Relaxed structures: P4/mmm Sr2Nb5O9(001) on I-43d Th3P4(100)

4 cells of Sr2Nb5O9(001) on 1 of Th3P4(100), with [010] along [001]; the film is strained by +4.5% and +4.5% in the plane and −2.4% along its normal. The learned potential PET-MAD placed the film on the substrate, for up to three pairs of terminations. DFT then relaxed up to 6 Å on each side of the interface, with the rest of the substrate held and the rest of the film rigid, and the same atoms of each slab alone.

The interface (20 Nb, 36 O, 44 P, 8 Sr and 33 Th atoms), relaxed in r2SCAN+rVV10:
141
Lattice="8.6495 0 0 0 8.6495 0 0 0 48" pbc="T T F"
Th 4.012 1.067 6.648
P 3.296 7.074 6.815
P 1.468 1.735 7.009
Th 2.147 4.501 7.616
P 4.912 3.606 7.726
P 8.042 4.973 7.89
Th 7.559 2.199 8.514
Th 5.563 6.391 8.475
P 7.952 8.011 9.135
P 4.982 0.603 9.185
Th 2.078 8.625 9.523
P 1.489 2.854 10.024
P 2.863 5.871 10.007
Th 4.309 3.215 10.655
Th 8.644 5.421 10.679
P 7.156 2.82 11.29
P 5.806 5.821 11.296
Th 6.491 8.647 11.712
P 3.647 0.678 12.13
P 0.678 7.971 12.13
Th 1.081 2.162 12.808
Th 3.244 6.487 12.808
P 3.647 3.647 13.486
P 0.678 5.003 13.486
Th 6.487 4.325 13.889
P 7.165 1.484 14.292
P 5.809 7.165 14.292
Th 4.325 1.081 14.97
Th 0 7.568 14.97
P 1.484 1.484 15.649
P 2.841 7.165 15.649
Th 2.162 4.325 16.052
P 5.003 3.647 16.454
P 7.971 5.003 16.454
Th 7.568 2.162 17.133
Th 5.406 6.487 17.133
P 5.003 0.678 17.811
P 7.971 7.971 17.811
Th 2.162 0 18.214
P 1.484 2.841 18.617
P 2.841 5.809 18.617
Th 4.325 3.244 19.295
Th 0 5.406 19.295
P 7.165 2.841 19.973
P 5.809 5.809 19.973
Th 6.487 0 20.376
P 3.647 0.678 20.779
P 0.678 7.971 20.779
Th 1.081 2.162 21.457
Th 3.244 6.487 21.457
P 3.647 3.647 22.136
P 0.678 5.003 22.136
Th 6.487 4.325 22.539
P 7.165 1.484 22.942
P 5.809 7.165 22.942
Th 4.325 1.081 23.62
Th 0 7.568 23.62
P 1.484 1.484 24.298
P 2.841 7.165 24.298
Th 2.164 4.315 24.717
P 5.013 3.629 25.13
P 7.988 5.004 25.131
Th 7.592 2.159 25.818
Th 5.389 6.497 25.773
P 4.98 0.747 26.405
P 7.938 7.975 26.446
Th 2.146 8.579 26.824
P 1.529 2.826 27.323
P 2.833 5.795 27.257
Th 4.381 3.387 27.937
Th 8.631 5.352 27.938
P 5.827 5.831 28.526
P 7.219 2.847 28.849
Th 6.241 8.615 28.881
P 3.592 0.654 29.198
P 0.338 7.904 29.243
Th 1.257 1.926 30.145
O 5.878 8.371 31.433
O 1.337 3.953 31.475
Nb 7.643 4.028 31.523
O 5.58 4.055 31.537
O 3.513 6.341 31.525
O 8.037 1.825 31.596
Nb 3.558 4.308 31.581
O 7.872 6.072 31.555
Nb 8.027 8.131 31.592
Nb 3.635 8.433 31.561
O 3.33 2.007 31.653
O 1.506 8.598 31.685
Nb 5.708 8.373 33.533
Nb 3.588 1.869 33.614
O 5.721 1.881 33.593
Nb 7.865 1.928 33.605
Nb 1.388 4.049 33.559
Nb 5.73 4.05 33.578
O 1.393 6.207 33.627
Nb 3.554 6.187 33.598
O 5.715 6.21 33.625
Nb 7.884 6.185 33.599
O 1.38 1.907 33.669
Nb 1.403 8.356 33.676
Nb 7.875 4.027 35.508
Nb 3.519 4.051 35.502
Nb 3.562 8.394 35.503
Nb 7.881 8.371 35.501
O 3.548 1.899 35.745
O 7.88 1.887 35.731
O 5.722 4.045 35.706
O 1.376 4.058 35.699
O 3.565 6.193 35.712
O 7.867 6.209 35.72
O 5.717 8.365 35.67
O 1.378 8.38 35.783
Sr 1.42 1.882 37.274
Sr 5.745 1.882 37.274
Sr 1.42 6.207 37.274
Sr 5.745 6.207 37.274
O 3.531 4.049 37.584
O 7.855 4.049 37.584
O 3.531 8.374 37.584
O 7.855 8.374 37.584
O 3.826 1.879 39.509
O 8.151 1.879 39.509
O 1.462 4.027 39.461
Nb 3.792 4.027 39.491
O 5.787 4.027 39.461
Nb 8.117 4.027 39.491
O 3.826 6.204 39.509
O 8.151 6.204 39.509
O 1.462 8.352 39.461
Nb 3.792 8.352 39.491
O 5.787 8.352 39.461
Nb 8.117 8.352 39.491
Sr 1.805 1.868 40.972
Sr 6.13 1.868 40.972
Sr 1.805 6.193 40.972
Sr 6.13 6.193 40.972
O 3.329 4.045 41.351
O 7.654 4.045 41.351
O 3.329 8.369 41.351
O 7.654 8.369 41.351

The strained slab of P4/mmm Sr2Nb5O9(001) alone (20 Nb, 36 O and 8 Sr atoms), relaxed in r2SCAN+rVV10:
64
Lattice="8.6495 0 0 0 8.6495 0 0 0 23.04" pbc="T T F"
O 3.651 1.91 6.632
O 7.977 1.908 6.632
O 1.49 4.071 6.631
O 5.813 4.07 6.631
O 3.651 6.233 6.632
O 7.976 6.234 6.632
O 1.488 8.397 6.631
O 5.814 8.397 6.631
Nb 3.645 4.074 6.75
Nb 7.971 4.074 6.746
Nb 3.645 8.399 6.746
Nb 7.97 8.399 6.75
Nb 3.651 1.897 8.642
Nb 7.973 1.908 8.642
Nb 1.491 4.072 8.641
Nb 5.826 4.075 8.641
Nb 3.648 6.233 8.642
Nb 7.976 6.222 8.642
Nb 1.502 8.4 8.641
Nb 5.815 8.397 8.641
O 1.488 1.91 8.722
O 5.813 1.91 8.722
O 1.488 6.235 8.723
O 5.813 6.235 8.723
Nb 3.642 4.073 10.591
Nb 7.967 4.073 10.591
Nb 3.643 8.398 10.591
Nb 7.967 8.398 10.591
O 3.653 1.912 10.791
O 7.979 1.909 10.791
O 1.485 4.072 10.791
O 5.807 4.07 10.791
O 3.654 6.234 10.791
O 7.978 6.237 10.791
O 1.482 8.395 10.791
O 5.809 8.396 10.791
Sr 1.516 1.908 12.338
Sr 5.841 1.908 12.338
Sr 1.516 6.233 12.338
Sr 5.841 6.233 12.338
O 3.626 4.075 12.649
O 7.951 4.075 12.649
O 3.626 8.4 12.649
O 7.951 8.4 12.649
O 1.558 4.053 14.525
O 5.883 4.053 14.525
O 1.558 8.378 14.525
O 5.883 8.378 14.525
O 3.922 1.905 14.573
O 8.247 1.905 14.573
Nb 3.888 4.053 14.555
Nb 8.213 4.053 14.555
O 3.922 6.23 14.573
O 8.247 6.23 14.573
Nb 3.888 8.378 14.555
Nb 8.213 8.378 14.555
Sr 1.901 1.894 16.036
Sr 6.226 1.894 16.036
Sr 1.901 6.219 16.036
Sr 6.226 6.219 16.036
O 3.425 4.071 16.415
O 7.75 4.071 16.415
O 3.425 8.395 16.415
O 7.75 8.395 16.415

The interface (20 Nb, 36 O, 44 P, 8 Sr and 33 Th atoms), relaxed in r2SCAN+rVV10:
141
Lattice="8.6495 0 0 0 8.6495 0 0 0 48" pbc="T T F"
Th 4.012 1.067 6.629
P 3.296 7.074 6.795
P 1.468 1.735 6.99
Th 2.147 4.501 7.597
P 4.912 3.606 7.707
P 8.042 4.973 7.87
Th 7.559 2.199 8.494
Th 5.563 6.391 8.456
P 7.952 8.011 9.116
P 4.982 0.603 9.165
Th 2.078 8.625 9.504
P 1.489 2.854 10.004
P 2.863 5.871 9.988
Th 4.309 3.215 10.636
Th 8.644 5.421 10.66
P 7.156 2.82 11.27
P 5.806 5.821 11.277
Th 6.491 8.647 11.692
P 3.647 0.678 12.11
P 0.678 7.971 12.11
Th 1.081 2.162 12.789
Th 3.244 6.487 12.789
P 3.647 3.647 13.467
P 0.678 5.003 13.467
Th 6.487 4.325 13.87
P 7.165 1.484 14.273
P 5.809 7.165 14.273
Th 4.325 1.081 14.951
Th 0 7.568 14.951
P 1.484 1.484 15.629
P 2.841 7.165 15.629
Th 2.162 4.325 16.032
P 5.003 3.647 16.435
P 7.971 5.003 16.435
Th 7.568 2.162 17.113
Th 5.406 6.487 17.113
P 5.003 0.678 17.792
P 7.971 7.971 17.792
Th 2.162 0 18.195
P 1.484 2.841 18.598
P 2.841 5.809 18.598
Th 4.325 3.244 19.276
Th 0 5.406 19.276
P 7.165 2.841 19.954
P 5.809 5.809 19.954
Th 6.487 0 20.357
P 3.647 0.678 20.76
P 0.678 7.971 20.76
Th 1.081 2.162 21.438
Th 3.244 6.487 21.438
P 3.647 3.647 22.116
P 0.678 5.003 22.116
Th 6.487 4.325 22.519
P 7.165 1.484 22.922
P 5.809 7.165 22.922
Th 4.325 1.081 23.601
Th 0 7.568 23.601
P 1.484 1.484 24.279
P 2.841 7.165 24.279
Th 2.169 4.341 24.645
P 5.022 3.671 25.072
P 7.95 4.988 25.092
Th 7.562 2.13 25.774
Th 5.412 6.524 25.794
P 4.977 0.714 26.421
P 7.968 7.954 26.427
Th 2.193 8.547 26.79
P 1.544 2.861 27.105
P 2.847 5.806 27.3
Th 4.381 3.357 27.83
Th 8.618 5.329 27.832
P 7.154 2.767 28.74
P 5.812 5.873 28.758
Th 6.321 0.008 28.947
P 0.506 7.706 29.401
P 3.689 1.069 29.499
Th 1.005 1.746 29.621
Sr 3.071 6.888 30.821
O 6.196 0.029 31.634
Sr 7.532 6.447 31.598
O 1.09 1.511 31.837
O 1.874 4.939 31.826
Sr 7.11 2.519 31.906
Sr 3.397 2.933 31.913
O 5.534 4.466 31.926
O 3.517 8.407 33.085
O 0.651 7.305 33.201
O 7.995 4.469 33.288
Nb 5.287 0.231 33.384
O 5.114 2.128 33.364
Nb 0.933 0.46 33.499
Nb 1.205 4.633 33.572
Nb 5.393 5.043 33.685
O 6.024 6.817 33.689
O 7.851 1.002 33.844
O 1.751 2.889 33.929
O 3.574 5.098 33.94
O 5.418 0.261 35.293
O 1.562 0.412 35.276
O 5.948 4.357 35.323
O 1.215 5.321 35.324
Sr 3.314 7.048 35.724
Sr 3.517 2.556 35.768
Sr 7.753 2.627 35.818
Sr 7.808 6.939 35.752
O 3.471 0.459 37.234
O 7.796 0.459 37.234
O 1.311 2.622 37.235
O 5.635 2.622 37.235
O 3.471 4.784 37.234
O 7.796 4.784 37.234
O 1.311 6.947 37.235
O 5.635 6.947 37.235
Nb 1.312 0.461 37.432
Nb 5.637 0.461 37.432
Nb 1.312 4.786 37.432
Nb 5.637 4.786 37.432
O 3.472 2.623 39.286
O 7.797 2.623 39.286
O 3.472 6.948 39.286
O 7.797 6.948 39.286
Nb 3.467 0.46 39.379
Nb 7.792 0.46 39.379
Nb 1.315 2.616 39.379
Nb 5.64 2.616 39.379
Nb 3.467 4.785 39.379
Nb 7.792 4.785 39.379
Nb 1.315 6.941 39.379
Nb 5.64 6.941 39.379
Nb 1.321 0.469 41.264
Nb 5.646 0.469 41.264
Nb 1.321 4.794 41.264
Nb 5.646 4.794 41.264
O 3.463 0.459 41.4
O 7.788 0.459 41.4
O 1.306 2.62 41.401
O 5.631 2.62 41.401
O 3.463 4.783 41.4
O 7.788 4.783 41.4
O 1.306 6.944 41.401
O 5.631 6.944 41.401

The strained slab of P4/mmm Sr2Nb5O9(001) alone (20 Nb, 36 O and 8 Sr atoms), relaxed in r2SCAN+rVV10:
64
Lattice="8.6495 0 0 0 8.6495 0 0 0 23.04" pbc="T T F"
O 5.98 0.299 6.643
O 1.132 0.821 6.643
O 1.655 4.624 6.643
O 5.457 5.146 6.643
Sr 7.687 2.204 7.018
Sr 3.038 2.529 7.018
Sr 3.362 6.529 7.018
Sr 7.362 6.853 7.018
O 3.388 0.281 8.288
O 5.439 2.555 8.288
O 7.713 4.605 8.288
O 1.114 6.88 8.288
Nb 1.144 0.23 8.464
Nb 5.389 0.31 8.464
Nb 1.064 4.635 8.464
Nb 5.468 4.555 8.464
O 7.783 0.259 8.643
O 1.092 2.625 8.643
O 3.458 4.583 8.643
O 5.417 6.949 8.643
O 1.423 0.378 10.352
O 5.535 0.59 10.352
O 5.748 4.703 10.352
O 1.21 4.915 10.352
Sr 3.445 2.62 10.738
Sr 7.778 2.612 10.739
Sr 3.453 6.937 10.739
Sr 7.77 6.945 10.739
O 3.465 0.471 12.231
O 7.79 0.471 12.231
O 1.304 2.634 12.231
O 5.629 2.634 12.231
O 3.465 4.796 12.231
O 7.79 4.796 12.231
O 1.304 6.959 12.231
O 5.629 6.959 12.231
Nb 1.306 0.473 12.429
Nb 5.631 0.473 12.429
Nb 1.306 4.798 12.429
Nb 5.631 4.798 12.429
O 3.466 2.635 14.282
O 7.791 2.635 14.282
O 3.466 6.96 14.282
O 7.791 6.96 14.282
Nb 3.461 0.472 14.376
Nb 7.786 0.472 14.376
Nb 1.309 2.628 14.376
Nb 5.633 2.628 14.376
Nb 3.461 4.797 14.376
Nb 7.786 4.797 14.376
Nb 1.309 6.953 14.376
Nb 5.633 6.953 14.376
Nb 1.315 0.482 16.26
Nb 5.64 0.482 16.26
Nb 1.315 4.806 16.26
Nb 5.64 4.806 16.26
O 3.457 0.471 16.396
O 7.782 0.471 16.396
O 1.3 2.632 16.398
O 5.625 2.632 16.398
O 3.457 4.795 16.396
O 7.782 4.795 16.396
O 1.3 6.957 16.398
O 5.625 6.957 16.398
